Relaxed point defects in ZrNbO4F (P2221)

Each is one defect in a periodic cell, named by the atoms that it adds and removes. Nearby atoms may have rearranged, and its site needn't be the most stable one. Unless it was free, the lattice is the bulk crystal's, which may come from another functional.

Nb in place of one F atom (F7Nb9O32Zr8, charge +1, atomic moments summing to 0.9 μB), loosely relaxed in r2SCAN+rVV10:
56
Lattice="0 6.2074 -7.216 0 6.2074 7.216 8.2639 6.2074 0" pbc="T T T"
Nb 2.103 6.964 -5.468
O 8.196 13.067 -5.488
Zr 4.141 9.122 -5.435
O 4.139 10.482 -3.991
O 8.192 10.497 -4.032
O 2.082 6.141 -3.662
Nb 0.07 6.199 -3.573
Nb 4.446 12.421 -3.59
O 6.285 12.395 -3.552
O 8.172 14.363 -3.23
O 4.252 8.086 -3.096
F 2.066 3.473 -1.825
O 0.014 5.492 -1.77
O 4.099 5.51 -1.8
Zr 0.002 9.595 -1.813
F 2.059 9.649 -1.771
Zr 4.132 9.578 -1.785
Zr 8.263 9.576 -1.808
F 6.198 9.758 -1.796
O 4.087 11.683 -1.833
O 8.103 8.133 -0.439
O 4.203 14.373 -0.368
O 8.155 14.369 -0.384
O 4.043 8.182 -0.323
O 5.964 6.181 -0.068
Nb 7.742 6.205 -0.1
O 1.872 6.315 -0.054
O 1.958 12.494 -0.122
Nb 3.658 6.257 -0.025
Nb 3.999 12.387 0.009
O 6.101 12.382 -0.017
Nb 7.918 12.426 0.018
O 0.023 4.292 0.4
O 3.877 4.307 0.385
O 8.166 16.73 0.395
O 4.151 10.499 0.451
Zr 0.025 2.883 1.805
O 0.051 6.904 1.814
O 4.1 6.87 1.802
F 6.21 8.798 1.796
F 2.075 8.991 1.827
Zr 4.158 9.011 1.84
F 6.213 15.04 1.834
Zr 8.26 15.245 1.783
O 4.238 13.168 1.889
O 0.292 4.285 3.194
O 4.286 10.524 3.203
Nb 0.485 6.237 3.615
O 2.27 6.296 3.646
O 6.468 12.396 3.634
Nb 4.695 12.408 3.678
O 0.121 8.163 3.981
O 4.215 8.164 3.991
Zr 4.127 9.599 5.436
F 6.195 9.783 5.412
O 8.257 11.693 5.371

Nb in place of one F atom (F7Nb9O32Zr8, charge -1, atomic moments summing to 0.8 μB), loosely relaxed in r2SCAN+rVV10:
56
Lattice="0 6.2074 -7.216 0 6.2074 7.216 8.2639 6.2074 0" pbc="T T T"
O 8.103 13.133 -5.513
Nb 2.069 6.91 -5.394
Zr 4.06 9.059 -5.416
O 0.027 4.319 -4.009
O 4.116 10.518 -4.001
Nb 0.199 6.288 -3.616
Nb 4.499 12.417 -3.617
O 6.315 12.381 -3.564
O 2.201 6.3 -3.47
O 8.084 14.432 -3.241
O 4.348 8.177 -3.131
Zr 0.001 3.436 -1.865
F 2.075 3.4 -1.805
O 0.095 5.534 -1.775
O 4.094 5.479 -1.76
F 2.057 9.624 -1.824
Zr 4.133 9.649 -1.766
F 6.201 9.845 -1.819
O 4.054 11.747 -1.847
Zr 8.258 15.807 -1.793
O 8.056 8.139 -0.543
O 4.042 8.17 -0.391
O 4.36 14.445 -0.367
O 8.141 14.385 -0.383
O 5.968 6.154 -0.089
Nb 7.751 6.246 -0.109
O 6.078 12.373 -0.06
O 1.925 12.491 -0.123
Nb 3.65 6.243 0.013
O 1.863 6.361 0.022
Nb 7.889 12.41 -0.005
Nb 3.905 12.507 -0.002
O 0.001 4.285 0.353
O 4.113 10.507 0.361
O 8.173 16.747 0.397
O 3.781 4.327 0.46
Zr 0.072 2.869 1.792
O 4.155 6.941 1.789
F 6.2 8.913 1.75
F 2.065 8.974 1.788
Zr 4.161 9.083 1.797
O 8.22 13.122 1.809
F 6.199 15.121 1.846
Zr 8.234 15.266 1.795
O 4.295 13.102 1.898
O 0.338 4.332 3.136
O 4.216 10.547 3.198
Nb 0.47 6.247 3.597
O 2.256 6.37 3.592
O 6.425 12.378 3.722
Nb 4.639 12.468 3.723
O 0.09 8.192 3.94
O 4.256 8.183 3.986
O 0.041 5.481 5.368
Zr 4.143 9.597 5.402
F 6.204 9.844 5.4

Nb in place of one O atom (F8Nb9O31Zr8, charge +1), loosely relaxed in r2SCAN+rVV10:
56
Lattice="0 6.2074 -7.216 0 6.2074 7.216 8.2639 6.2074 0" pbc="T T T"
F 2.078 8.994 -5.476
Zr 4.15 9.132 -5.361
O 8.106 13.24 -5.325
O 4.302 10.502 -3.994
O 8.247 10.456 -3.999
O 2.06 6.646 -3.659
Nb 0.312 6.209 -3.513
Nb 4.309 12.459 -3.464
O 6.317 12.343 -3.449
O 4.325 8.165 -3.217
F 2.081 9.389 -1.861
Zr 8.246 9.492 -1.908
Nb 6.216 13.628 -1.949
O 0.72 5.179 -1.815
O 4.082 5.63 -1.819
Zr 4.174 9.562 -1.775
F 6.212 9.837 -1.81
O 3.688 11.566 -1.811
Zr 0.084 9.725 -1.697
O 4.299 14.201 -0.779
O 8.165 8.12 -0.419
O 6.252 12.424 -0.413
Nb 0.004 6.24 -0.303
O 4.163 8.182 -0.317
O 8.173 14.488 -0.266
Nb 3.681 12.441 -0.012
O 6.039 6.12 0.053
Nb 3.864 6.232 0.078
Nb 7.852 6.226 0.09
O 2.038 6.374 0.086
O 1.915 12.572 0.144
O 3.944 4.198 0.264
O 8.115 10.506 0.307
O 0.068 10.55 0.394
O 4.12 10.573 0.442
F 6.189 15.221 1.633
Zr 8.263 9.108 1.651
O 8.182 13.002 1.706
O 4.233 13.235 1.717
F 2.069 8.861 1.815
Zr 4.144 9.068 1.815
F 6.195 9.106 1.755
Zr 8.252 15.168 1.807
O 4.187 6.941 1.869
O 3.852 10.565 3.246
O 0.14 4.07 3.352
Nb 0.31 6.129 3.489
O 2.127 6.285 3.513
O 6.246 12.216 3.519
Nb 4.467 12.455 3.537
O 4.639 8.351 3.88
O 8.179 14.257 3.882
F 2.077 9.154 5.249
Zr 4.001 9.75 5.316
O 8.258 11.81 5.418
F 6.182 9.712 5.573

Nb in place of one O atom (F8Nb9O31Zr8, charge +3), loosely relaxed in r2SCAN+rVV10:
56
Lattice="0 6.2074 -7.216 0 6.2074 7.216 8.2639 6.2074 0" pbc="T T T"
O 0.628 6.957 -5.648
Zr 4.089 9.11 -5.36
F 2.063 9.159 -5.338
O 6.231 12.46 -4.01
Nb 0.122 6.032 -3.851
O 4.119 10.519 -3.945
O 7.924 10.321 -3.784
Nb 4.454 12.5 -3.661
O 2.04 5.987 -3.515
O 8.123 14.264 -3.469
O 4.325 8.16 -3.202
Zr 8.175 15.613 -2.051
F 1.989 3.481 -1.882
O 4.265 5.401 -1.878
F 1.985 9.484 -1.945
Zr 4.045 9.668 -1.864
O 8.01 11.873 -1.852
Zr 8.153 9.627 -1.757
O 4.371 11.816 -1.816
F 6.098 9.757 -1.609
O 4.188 8.106 -0.41
O 7.979 8.075 -0.408
O 4.003 14.253 -0.439
O 1.92 6.27 -0.31
O 8.099 14.471 -0.29
Nb 3.722 6.186 -0.095
Nb 7.771 6.158 0.018
Nb 8.083 12.452 -0.032
Nb 4.321 12.401 0.058
O 6.006 6.023 0.25
O 3.64 10.44 0.193
O 3.943 4.245 0.339
O 0.111 4.277 0.288
O 6.202 12.232 0.478
O 0.392 10.776 0.935
Zr 4.161 8.946 1.609
Zr 0.027 2.82 1.714
F 6.194 8.975 1.666
F 6.157 15.062 1.707
O 0.338 6.87 1.829
O 3.788 6.868 1.758
Nb 2.29 11.568 1.766
O 3.786 13.21 1.901
Zr 8.208 15.126 1.957
F 2.066 9.195 2.067
O 4.066 10.768 2.686
O 0.081 4.263 3.192
O 6.415 12.406 3.514
Nb 4.648 12.479 3.636
Nb 0.456 6.166 3.702
O 4.257 8.303 3.811
O 2.24 6.209 3.898
O 0.04 8.064 4.047
Zr 4.04 9.511 5.441
F 6.129 9.602 5.416
O 8.233 11.53 5.523

Nb in place of one O atom (F8Nb9O31Zr8, charge +5), loosely relaxed in r2SCAN+rVV10:
56
Lattice="0 6.2074 -7.216 0 6.2074 7.216 8.2639 6.2074 0" pbc="T T T"
Zr 4.238 8.979 -5.459
F 2.158 9.16 -5.321
O 8.042 13.44 -5.099
O 0.222 4.219 -3.976
O 4.213 10.515 -4.024
O 2.353 6.43 -3.788
Nb 0.604 6.059 -3.686
O 6.321 12.32 -3.551
Nb 6.457 14.098 -3.507
O 4.401 8.124 -3.268
F 2.119 9.565 -2.065
F 2.092 3.32 -1.983
F 6.258 9.784 -1.899
Zr 0.029 3.476 -1.764
O 0.436 5.52 -1.818
O 3.99 5.525 -1.802
Zr 4.209 9.601 -1.828
O 3.781 11.756 -1.821
F 6.27 15.536 -1.751
Zr 0.154 9.716 -1.61
O 6.154 12.791 -0.549
O 3.923 8.161 -0.44
O 0.193 1.993 -0.325
O 3.777 14.381 -0.275
O 0.329 8.253 -0.236
Nb 7.896 12.599 -0.219
O 6.148 6.439 -0.075
Nb 3.655 12.439 0.038
Nb 3.75 6.233 0.051
Nb 7.904 6.298 0.096
O 7.934 10.605 0.233
O 4.313 4.282 0.347
O 1.996 6.061 0.281
O 4.31 10.535 0.262
O 1.916 12.288 0.489
O 8.054 16.766 0.456
Zr 0.176 3.046 1.563
Zr 4.089 9.155 1.657
O 4.463 13.029 1.746
F 6.2 8.941 1.806
Zr 0.03 9.002 1.768
O 7.983 13.039 1.76
O 4.226 7.021 1.857
F 2.084 8.854 1.92
F 6.264 15.185 1.874
O 4.173 10.411 3.24
O 1.877 5.984 3.326
Nb 3.726 6.095 3.533
O 8.001 9.668 3.53
Nb 4.462 12.394 3.617
Nb 8.188 12.534 3.627
O 6.329 12.082 3.78
O 8.201 14.322 4.017
O 4.465 7.99 4.205
O 0.168 5.585 5.487
Zr 4.101 9.635 5.544

Nb in place of one O atom (F8Nb9O31Zr8, charge -1), loosely relaxed in r2SCAN+rVV10:
56
Lattice="0 6.2074 -7.216 0 6.2074 7.216 8.2639 6.2074 0" pbc="T T T"
Nb 8.231 12.304 -6.863
Zr 4.181 9.071 -5.492
F 2.161 8.868 -5.382
O 4.111 10.433 -4.009
O 2.181 6.188 -3.903
Nb 0.376 6.106 -3.789
O 0.156 4.037 -3.685
Nb 4.254 12.385 -3.662
O 6.32 12.304 -3.555
O 0.109 8.131 -3.409
O 4.266 8.109 -3.176
O 4.079 5.521 -1.886
F 2.094 9.59 -1.868
Zr 8.261 15.836 -1.93
Zr 4.151 9.589 -1.819
O 4.153 11.704 -1.795
O 8.211 11.714 -1.8
F 2.096 3.466 -1.741
Zr 0.019 3.422 -1.581
F 6.198 9.695 -1.65
O 7.929 14.234 -0.739
O 4.129 14.361 -0.466
O 4.181 8.123 -0.412
O 0.053 1.913 -0.088
Nb 3.62 6.233 -0.129
O 1.851 6.354 -0.138
Nb 3.853 12.42 -0.017
Nb 7.823 12.489 -0.018
O 6.186 6.016 0.131
O 6.012 12.304 0.091
O 0.186 10.238 0.198
O 2.017 12.442 0.167
O 3.957 4.318 0.347
O 0.023 4.346 0.433
O 3.987 10.462 0.357
O 3.934 6.896 1.698
Zr 0.134 2.811 1.848
Zr 4.085 9.036 1.763
F 6.229 9.111 1.782
O 4.246 13.21 1.761
O 8.262 13.322 1.819
F 6.222 15.352 1.776
Nb 6.238 6.924 1.886
F 2.065 8.934 1.891
Zr 0.028 9.219 1.867
O 4.201 10.488 3.178
O 0.06 4.333 3.251
Nb 4.541 12.425 3.534
O 6.332 12.377 3.547
Nb 0.317 6.283 3.714
O 2.178 6.274 3.65
O 4.224 8.157 3.936
O 8.216 14.209 4.403
Zr 4.145 9.606 5.329
F 6.18 9.808 5.308
O 0.053 5.502 5.485

Nb in place of one O atom (F8Nb9O31Zr8, charge +2, atomic moments summing to 0.8 μB), loosely relaxed in r2SCAN+rVV10:
56
Lattice="0 6.2074 -7.216 0 6.2074 7.216 8.2639 6.2074 0" pbc="T T T"
Zr 4.168 9.037 -5.5
F 2.085 8.959 -5.443
O 8.123 13.286 -5.277
O 4.374 10.522 -4.126
O 8.221 10.458 -4.01
O 2.094 6.458 -3.702
Nb 0.338 6.147 -3.569
Nb 4.182 12.356 -3.479
O 4.257 8.143 -3.346
O 6.237 12.457 -3.324
Zr 8.224 9.483 -1.879
F 6.192 9.808 -1.869
O 3.515 11.347 -1.886
O 0.62 5.193 -1.817
O 4.169 5.689 -1.819
F 2.039 9.132 -1.763
Zr 4.16 9.442 -1.845
Nb 6.163 13.709 -1.825
Zr 0.118 9.774 -1.675
O 4.54 14.428 -0.487
O 8.077 8.14 -0.385
O 6.222 12.34 -0.409
O 4.305 8.175 -0.314
Nb 8.242 12.473 -0.299
O 7.798 14.52 -0.322
Nb 3.808 12.449 -0.203
O 2.044 12.745 -0.062
O 2.019 6.527 -0.026
Nb 7.901 6.238 0.112
Nb 3.837 6.275 0.072
O 6.114 6.032 0.151
O 3.82 4.283 0.266
O 8.155 10.543 0.331
O 0.236 10.547 0.374
O 4.112 10.58 0.47
Zr 0.018 2.944 1.663
O 4.224 13.138 1.67
O 8.241 13.05 1.674
F 2.077 8.878 1.812
Zr 0.001 8.981 1.775
Zr 4.167 9.104 1.806
F 6.219 15.234 1.767
O 4.147 6.96 1.883
F 6.223 9.118 1.919
O 3.927 10.508 3.308
O 0.172 4.057 3.4
O 6.298 12.227 3.443
Nb 0.262 6.155 3.486
O 2.1 6.266 3.488
Nb 4.497 12.416 3.461
O 8.222 14.263 3.891
O 4.519 8.219 4.072
F 2.068 9.206 5.383
Zr 4 9.807 5.39
F 6.208 9.79 5.359
O 8.234 11.84 5.425

Nb in place of one O atom (F8Nb9O31Zr8, charge +4, atomic moments summing to 0.8 μB), loosely relaxed in r2SCAN+rVV10:
56
Lattice="0 6.2074 -7.216 0 6.2074 7.216 8.2639 6.2074 0" pbc="T T T"
O 0.628 6.932 -5.64
F 2.05 9.139 -5.371
Zr 4.071 9.113 -5.35
O 6.204 12.464 -3.993
O 4.089 10.541 -3.938
Nb 0.056 6.012 -3.839
O 7.888 10.307 -3.781
Nb 4.424 12.517 -3.645
O 2.018 5.985 -3.549
O 8.102 14.254 -3.478
O 4.295 8.162 -3.239
Zr 8.171 15.604 -2.055
O 4.267 5.388 -1.893
F 1.979 9.5 -1.948
Zr 4.035 9.681 -1.886
O 8.06 11.874 -1.858
F 1.989 3.442 -1.834
Zr 8.148 9.612 -1.757
O 4.451 11.836 -1.786
F 6.095 9.744 -1.611
O 4.192 8.141 -0.4
O 7.966 8.068 -0.376
O 4.136 14.211 -0.415
O 1.983 6.276 -0.322
O 8.131 14.462 -0.292
Nb 3.807 6.188 -0.093
Nb 8.261 12.454 -0.053
Nb 7.746 6.161 0.005
Nb 4.478 12.358 0.102
O 3.591 10.5 0.169
O 3.94 4.241 0.339
O 0.108 4.281 0.293
O 5.977 6.029 0.257
O 6.284 12.259 0.437
O 0.358 10.776 0.933
Zr 4.139 8.948 1.613
Zr 0.016 2.817 1.736
F 6.171 9 1.666
F 6.141 15.051 1.712
O 0.368 6.866 1.841
O 3.782 6.874 1.758
Nb 2.209 11.576 1.77
O 3.734 13.197 1.849
Zr 8.184 15.104 1.961
F 2.04 9.23 2.064
O 4.041 10.801 2.621
O 0.088 4.26 3.204
O 6.385 12.405 3.475
Nb 4.619 12.47 3.622
Nb 0.455 6.162 3.709
O 4.231 8.324 3.811
O 2.234 6.214 3.946
O 0.017 8.055 4.058
F 6.134 9.607 5.42
Zr 4.045 9.486 5.479
O 8.203 11.535 5.53

F in place of one O atom (F17Nb16O63Zr16, charge +1), loosely relaxed in r2SCAN+rVV10:
112
Lattice="0 -12.4148 0 8.2639 -6.2074 -7.216 8.2639 -6.2074 7.216" pbc="T T T"
O 8.189 -14.355 -6.822
O 8.209 -8.115 -6.804
O 8.308 -17.945 -5.437
Zr 8.268 -15.806 -5.416
O 8.269 -11.717 -5.416
F 6.203 -9.712 -5.413
Zr 8.269 -9.593 -5.411
O 8.339 -14.35 -4.011
O 8.35 -8.142 -4.002
Nb 8.701 -18.624 -3.616
O 10.487 -18.62 -3.614
Nb 4.559 -12.418 -3.631
O 6.343 -12.418 -3.6
Nb 8.694 -12.414 -3.62
O 10.478 -12.413 -3.613
Nb 4.565 -6.214 -3.619
O 6.35 -6.212 -3.636
O 8.337 -16.693 -3.222
O 12.472 -16.685 -3.198
O 4.218 -10.486 -3.215
O 8.346 -10.486 -3.207
O 12.474 -10.479 -3.216
O 4.214 -4.28 -3.215
Zr 12.398 -21.439 -1.803
O 12.4 -19.317 -1.796
Zr 4.128 -15.258 -1.823
Zr 8.26 -15.243 -1.814
Zr 12.393 -15.232 -1.792
F 6.193 -15.089 -1.785
F 10.325 -15.105 -1.801
F 14.464 -15.081 -1.789
O 4.132 -13.118 -1.814
O 8.277 -13.107 -1.803
O 12.383 -13.104 -1.799
Zr 4.136 -9.012 -1.828
Zr 8.267 -9.019 -1.816
F 2.074 -8.91 -1.795
F 6.201 -8.906 -1.802
F 10.332 -8.897 -1.807
O 4.142 -6.894 -1.809
O 8.268 -6.896 -1.809
F 2.071 -2.683 -1.788
O 8.185 -16.683 -0.396
O 12.32 -16.688 -0.392
O 4.085 -10.503 -0.43
O 8.204 -10.497 -0.409
O 12.309 -10.49 -0.405
O 4.057 -4.264 -0.389
O 10.183 -18.622 0.002
Nb 11.968 -18.622 0.001
O 14.323 -18.623 -0.001
Nb 16.108 -18.622 -0.001
F 2.079 -12.416 0.01
Nb 4.067 -12.416 0
O 6.081 -12.416 -0.007
Nb 7.944 -12.415 -0.001
O 10.16 -12.415 0.002
Nb 11.962 -12.415 0.001
O 14.284 -12.414 -0.004
Nb 16.062 -12.415 0
O 1.934 -6.207 0.001
Nb 3.719 -6.207 0.001
O 6.059 -6.208 -0.001
Nb 7.844 -6.207 0
O 12.321 -20.557 0.392
O 4.089 -14.326 0.432
O 8.204 -14.333 0.408
O 12.311 -14.34 0.406
O 4.057 -8.151 0.389
O 8.185 -8.147 0.394
F 14.465 -22.162 1.79
O 8.263 -17.932 1.809
O 12.407 -17.927 1.796
F 6.202 -15.925 1.804
F 10.333 -15.933 1.807
Zr 8.267 -15.811 1.815
Zr 12.399 -15.805 1.804
O 4.148 -11.71 1.814
O 8.271 -11.723 1.802
O 12.387 -11.725 1.799
F 2.071 -9.738 1.791
F 6.194 -9.736 1.789
F 10.326 -9.725 1.803
Zr 4.128 -9.572 1.823
Zr 8.261 -9.587 1.813
Zr 12.395 -9.598 1.793
O 4.144 -5.521 1.809
F 2.075 -3.503 1.796
Zr 4.137 -3.404 1.832
O 12.476 -20.561 3.201
O 12.475 -14.351 3.216
O 4.22 -14.345 3.217
O 8.345 -14.345 3.208
O 4.214 -8.136 3.217
O 8.333 -8.138 3.223
Nb 8.701 -18.621 3.615
O 10.487 -18.627 3.598
Nb 4.56 -12.412 3.632
O 6.345 -12.411 3.606
Nb 8.693 -12.416 3.618
O 10.477 -12.416 3.609
Nb 4.565 -6.202 3.62
O 6.35 -6.204 3.64
O 8.354 -16.689 4.003
O 8.341 -10.481 4.01
Zr 8.269 -15.237 5.412
F 6.202 -15.119 5.416
O 8.271 -13.113 5.415
Zr 8.267 -9.023 5.415
O 8.32 -6.885 5.439
O 8.213 -16.715 6.805
O 8.188 -10.474 6.821

O in place of one F atom (F15Nb16O65Zr16, charge -1), relaxed in r2SCAN+rVV10:
112
Lattice="0 -12.4148 0 8.2639 -6.2074 -7.216 8.2639 -6.2074 7.216" pbc="T T T"
O 8.146 -14.352 -6.855
O 8.169 -8.146 -6.817
O 8.212 -17.943 -5.399
F 6.2 -15.933 -5.413
O 10.33 -15.879 -5.409
Zr 8.394 -15.806 -5.416
O 8.241 -11.721 -5.412
F 6.196 -9.726 -5.41
Zr 8.263 -9.598 -5.411
O 8.272 -14.347 -3.963
O 8.324 -8.152 -4.004
O 10.483 -18.669 -3.657
Nb 8.697 -18.621 -3.616
Nb 4.542 -12.406 -3.593
O 6.329 -12.387 -3.581
Nb 8.679 -12.432 -3.62
O 10.467 -12.441 -3.644
Nb 4.555 -6.2 -3.604
O 6.341 -6.206 -3.577
O 8.39 -16.712 -3.158
O 12.441 -16.713 -3.165
O 4.199 -10.471 -3.215
O 8.351 -10.49 -3.205
O 12.452 -10.487 -3.203
O 4.21 -4.27 -3.203
Zr 12.396 -21.44 -1.808
O 12.382 -19.32 -1.807
Zr 4.13 -15.235 -1.794
Zr 8.263 -15.22 -1.808
Zr 12.392 -15.224 -1.804
F 6.195 -15.107 -1.786
F 10.329 -15.074 -1.771
F 14.46 -15.108 -1.787
O 4.111 -13.113 -1.798
O 8.286 -13.09 -1.797
O 12.38 -13.093 -1.799
Zr 4.131 -9.012 -1.797
Zr 8.265 -9.028 -1.811
F 6.2 -8.9 -1.82
F 10.33 -8.906 -1.803
O 4.11 -6.882 -1.808
O 8.284 -6.907 -1.807
F 2.064 -2.698 -1.802
O 8.197 -16.678 -0.39
O 12.318 -16.68 -0.387
O 4.007 -10.503 -0.445
O 8.186 -10.477 -0.402
O 12.321 -10.478 -0.401
O 4.046 -4.282 -0.401
O 10.194 -18.617 0.001
Nb 11.982 -18.618 -0.003
O 14.313 -18.598 -0.02
Nb 16.1 -18.634 0.001
Nb 3.7 -12.414 0.011
O 6.055 -12.414 -0.029
Nb 7.841 -12.407 -0.002
O 10.188 -12.405 0.015
Nb 11.974 -12.407 0.008
O 14.313 -12.41 -0.022
Nb 16.101 -12.407 0.007
O 1.929 -6.232 0.037
Nb 3.717 -6.223 0.014
O 6.067 -6.181 -0.024
Nb 7.854 -6.199 -0.012
O 1.914 -12.462 0.052
O 12.33 -20.548 0.398
O 4.074 -14.359 0.398
O 8.184 -14.339 0.405
O 12.323 -14.339 0.408
O 4.123 -8.139 0.356
O 8.187 -8.132 0.395
O 8.262 -17.93 1.803
O 12.398 -17.93 1.808
F 6.2 -15.934 1.807
F 10.33 -15.927 1.806
Zr 8.264 -15.803 1.803
Zr 12.396 -15.803 1.808
O 4.185 -11.735 1.794
O 8.254 -11.713 1.803
O 12.406 -11.713 1.807
F 6.196 -9.725 1.81
F 10.33 -9.705 1.806
Zr 4.002 -9.598 1.808
Zr 8.236 -9.589 1.804
Zr 12.424 -9.589 1.806
O 4.155 -5.514 1.807
F 2.066 -3.52 1.806
Zr 4.134 -3.391 1.807
O 12.473 -20.547 3.215
O 4.227 -14.353 3.211
O 8.338 -14.339 3.203
O 12.476 -14.338 3.205
O 4.252 -8.145 3.248
O 8.33 -8.133 3.212
Nb 8.678 -18.617 3.613
O 10.466 -18.617 3.609
Nb 4.559 -12.407 3.604
O 6.346 -12.409 3.633
Nb 8.686 -12.407 3.602
O 10.472 -12.405 3.595
Nb 4.56 -6.22 3.609
O 6.347 -6.182 3.631
O 8.342 -16.681 3.998
O 8.34 -10.477 4.011
Zr 8.267 -15.223 5.416
F 6.198 -15.108 5.397
F 10.33 -15.076 5.386
O 8.28 -13.092 5.409
Zr 8.262 -9.025 5.419
O 8.278 -6.904 5.418
O 8.218 -16.712 6.778
O 8.207 -10.486 6.813
